Relaxed surfaces of RhIr4 (I4/m)

Miller indices refer to the conventional cell with roughly a = 6.1 Å, c = 3.9 Å. A slab's termination, or an adsorbate's site, needn't be the most stable one. Unless it was free, the lattice is the bulk crystal's, which may come from another functional.

A (121) slab with Rh10 beyond the crystal's formula (16 Ir and 14 Rh atoms), relaxed in r2SCAN+rVV10:
30
Lattice="4.6827 0 0 -2.3432 6.7578 0 0 0 25.3839" pbc="T T F"
Rh 3.112 0.004 7.242
Rh 0.784 1.358 7.231
Rh 3.125 2.693 7.236
Rh 0.782 4.059 7.235
Rh -1.559 5.4 7.239
Rh 0.001 0.001 9.41
Ir 2.341 1.351 9.386
Ir -0.006 2.7 9.388
Ir 2.337 4.057 9.385
Ir 0 5.401 9.393
Ir 1.567 0 11.576
Ir 3.904 1.351 11.586
Rh 1.558 2.7 11.575
Ir -0.787 4.054 11.575
Ir 1.553 5.403 11.584
Ir 0.772 1.349 13.808
Ir 3.126 2.703 13.8
Ir 0.783 4.053 13.809
Rh -1.562 5.407 13.809
Ir 0.775 6.756 13.798
Rh 2.339 1.348 15.974
Ir -0.004 2.706 15.991
Ir 2.342 4.049 15.999
Ir 0.002 5.406 15.996
Ir 2.338 6.755 15.997
Rh 3.91 1.344 18.141
Rh 1.555 2.706 18.144
Rh -0.786 4.048 18.149
Rh 1.554 5.414 18.148
Rh -0.788 6.749 18.153

A (121) slab with Ir2Rh8 beyond the crystal's formula (18 Ir and 12 Rh atoms), relaxed in r2SCAN+rVV10:
30
Lattice="4.6827 0 0 -2.3432 6.7578 0 0 0 25.3839" pbc="T T F"
Rh 0.785 1.344 7.219
Rh 3.124 2.683 7.229
Rh 0.782 4.071 7.227
Rh -1.558 5.415 7.227
Ir 3.114 0.004 7.269
Rh 0 0.001 9.414
Ir 2.337 1.357 9.382
Ir -0.001 2.706 9.387
Ir 2.342 4.052 9.383
Ir -0.001 5.396 9.387
Ir 3.902 1.351 11.587
Rh 1.558 2.701 11.577
Ir -0.787 4.054 11.575
Ir 1.553 5.404 11.585
Ir -0.777 6.757 11.577
Ir 0.774 1.35 13.806
Ir 3.126 2.703 13.799
Ir 0.783 4.053 13.809
Rh -1.561 5.406 13.807
Ir 0.777 6.756 13.797
Rh 2.339 1.347 15.97
Ir -0.003 2.711 15.996
Ir 2.337 4.055 16.001
Ir -0.003 5.401 15.997
Ir 2.341 6.75 16.002
Ir 3.908 1.345 18.115
Rh 1.554 0.005 18.165
Rh 1.554 2.692 18.157
Rh -0.786 4.036 18.157
Rh 1.555 5.423 18.155

A (121) slab with Rh5 beyond the crystal's formula (20 Ir and 10 Rh atoms), relaxed in r2SCAN+rVV10:
30
Lattice="4.6827 0 0 -2.3432 6.7578 0 0 0 25.3839" pbc="T T F"
Rh 0.786 1.36 7.202
Rh 0.783 4.057 7.212
Rh -1.559 5.406 7.217
Ir 3.114 0.012 7.259
Ir 3.122 2.684 7.254
Ir 2.333 1.349 9.38
Ir -0.002 2.706 9.387
Ir 2.338 4.058 9.381
Ir 0.003 5.402 9.385
Rh -2.339 6.754 9.411
Ir 1.566 0 11.58
Ir 3.902 1.349 11.586
Rh 1.557 2.701 11.576
Ir -0.787 4.052 11.577
Ir 1.551 5.403 11.586
Ir 3.12 0 13.798
Ir 0.773 1.349 13.804
Ir 3.128 2.704 13.798
Ir 0.783 4.054 13.807
Rh -1.561 5.406 13.807
Ir 0.007 0 16.004
Rh 2.335 1.353 15.973
Ir -0.007 2.705 15.999
Ir 2.341 4.049 16.003
Ir -0.002 5.401 15.997
Ir 3.908 1.337 18.125
Ir 1.557 5.423 18.13
Rh 1.555 2.7 18.166
Rh -0.787 4.049 18.172
Rh -0.79 6.746 18.182

A (121) slab with Ir2Rh3 beyond the crystal's formula (22 Ir and 8 Rh atoms), relaxed in r2SCAN+rVV10:
30
Lattice="4.6827 0 0 -2.3432 6.7578 0 0 0 25.3839" pbc="T T F"
Rh 0.787 1.357 7.192
Ir 3.123 2.696 7.247
Rh 0.786 4.065 7.199
Ir -1.559 5.413 7.244
Ir 0.776 6.756 7.244
Rh 0.002 0.002 9.408
Ir 2.339 1.355 9.377
Ir 0.003 2.702 9.385
Ir 2.335 4.055 9.379
Ir 0.002 5.404 9.388
Ir 1.568 0 11.581
Ir 3.904 1.348 11.587
Rh 1.557 2.701 11.577
Ir -0.785 4.053 11.579
Ir 1.552 5.402 11.586
Ir 3.119 0.001 13.797
Ir 0.772 1.349 13.803
Ir 3.127 2.705 13.798
Ir 0.781 4.054 13.805
Rh -1.561 5.406 13.807
Rh 2.337 1.347 15.976
Ir -0.005 2.703 15.996
Ir 2.344 4.051 16.005
Ir -0.007 5.405 15.999
Ir 2.34 6.752 16.007
Ir 3.903 1.35 18.14
Ir 1.555 2.693 18.14
Ir 1.555 5.411 18.137
Rh -0.789 4.041 18.185
Rh -0.791 6.75 18.192

A (121) slab (24 Ir and 6 Rh atoms), relaxed in r2SCAN+rVV10:
30
Lattice="4.6827 0 0 -2.3432 6.7578 0 0 0 25.3839" pbc="T T F"
Ir 3.119 0.005 7.233
Ir 0.782 1.353 7.222
Ir 3.12 2.686 7.234
Rh 0.781 4.06 7.191
Ir -1.562 5.419 7.237
Ir 2.336 1.353 9.383
Ir -0.002 2.706 9.38
Ir 2.339 4.058 9.374
Ir 0.006 5.398 9.386
Rh 2.336 6.755 9.407
Ir 1.566 0.001 11.58
Ir 3.904 1.349 11.589
Rh 1.558 2.7 11.577
Ir -0.785 4.053 11.58
Ir 1.553 5.401 11.587
Ir 3.119 0 13.795
Ir 0.773 1.348 13.804
Ir 3.126 2.706 13.797
Ir 0.782 4.054 13.804
Rh -1.562 5.407 13.807
Rh 2.343 1.352 15.977
Ir -0.01 2.708 15.998
Ir 2.34 4.048 16.009
Ir -0.002 5.401 16.004
Ir -2.34 6.754 16.001
Ir 1.558 2.688 18.147
Ir 1.559 5.421 18.15
Ir 3.903 1.344 18.151
Rh -0.785 4.046 18.193
Ir -0.786 6.754 18.162

A (121) slab with Ir10 beyond the crystal's formula (42 Ir and 8 Rh atoms), relaxed in r2SCAN+rVV10:
50
Lattice="4.6827 0 0 -0.0038 13.5155 0 0 0 23.1766" pbc="T T F"
Ir 0.784 1.351 7.22
Ir 3.12 2.687 7.231
Rh 0.782 4.061 7.185
Ir 3.123 5.416 7.233
Ir 0.774 6.764 7.229
Ir 3.123 8.119 7.213
Ir 0.777 9.45 7.222
Ir 3.118 10.819 7.217
Ir 0.781 12.167 7.223
Ir 3.111 13.512 7.223
Rh 4.682 0.001 9.401
Ir 2.341 1.352 9.381
Ir 0.001 2.705 9.378
Ir 2.34 4.057 9.368
Ir 0.006 5.398 9.384
Rh 2.34 6.758 9.398
Ir 4.677 8.109 9.38
Ir 2.332 9.459 9.384
Ir 4.677 10.816 9.378
Ir 2.342 12.162 9.386
Ir 1.569 0.006 11.588
Ir 3.903 1.351 11.598
Rh 1.56 2.702 11.588
Ir 3.899 4.053 11.579
Ir 1.55 5.399 11.589
Ir 3.908 6.759 11.584
Ir 1.56 8.106 11.595
Rh 3.899 9.46 11.588
Ir 1.556 10.813 11.582
Ir 3.89 12.161 11.593
Ir 3.113 0.007 13.793
Ir 0.78 1.347 13.808
Ir 3.118 2.7 13.799
Ir 0.778 4.053 13.795
Rh 3.12 5.403 13.775
Ir 0.774 6.758 13.79
Ir 3.121 8.104 13.798
Ir 0.783 9.461 13.793
Ir 3.121 10.811 13.796
Rh 0.776 12.162 13.778
Ir 0 2.718 15.946
Ir 2.341 12.156 15.948
Ir 4.675 13.504 15.944
Rh 2.338 1.344 15.992
Ir 2.335 4.053 15.956
Ir 0.004 5.408 15.953
Ir 2.334 6.753 15.954
Ir 4.68 8.101 15.96
Ir 2.339 9.47 15.955
Ir 4.676 10.801 15.963

A (121) slab with Ir10 beyond the crystal's formula (26 Ir and 4 Rh atoms), relaxed in r2SCAN+rVV10:
30
Lattice="4.6827 0 0 -2.3432 6.7578 0 0 0 25.3839" pbc="T T F"
Ir 3.117 0.002 7.224
Ir 0.782 1.355 7.213
Ir 3.12 2.694 7.221
Ir 0.78 4.06 7.219
Ir -1.56 5.407 7.222
Rh 0.002 0.002 9.4
Ir 2.342 1.349 9.378
Ir -0.007 2.702 9.379
Ir 2.338 4.058 9.378
Ir 0.003 5.403 9.386
Ir 1.567 0 11.579
Ir 3.904 1.349 11.589
Rh 1.558 2.699 11.577
Ir -0.787 4.054 11.579
Ir 1.553 5.403 11.588
Ir 3.118 0 13.795
Ir 0.772 1.349 13.805
Ir 3.126 2.704 13.796
Ir 0.783 4.053 13.805
Rh -1.562 5.407 13.806
Ir 4.68 0 16.006
Rh 2.338 1.347 15.984
Ir -0.007 2.704 15.998
Ir 2.341 4.048 16.006
Ir 0.003 5.405 16.005
Ir 3.905 1.347 18.16
Ir 1.556 2.7 18.162
Ir -0.784 4.046 18.165
Ir 1.559 5.413 18.163
Ir -0.786 6.752 18.171
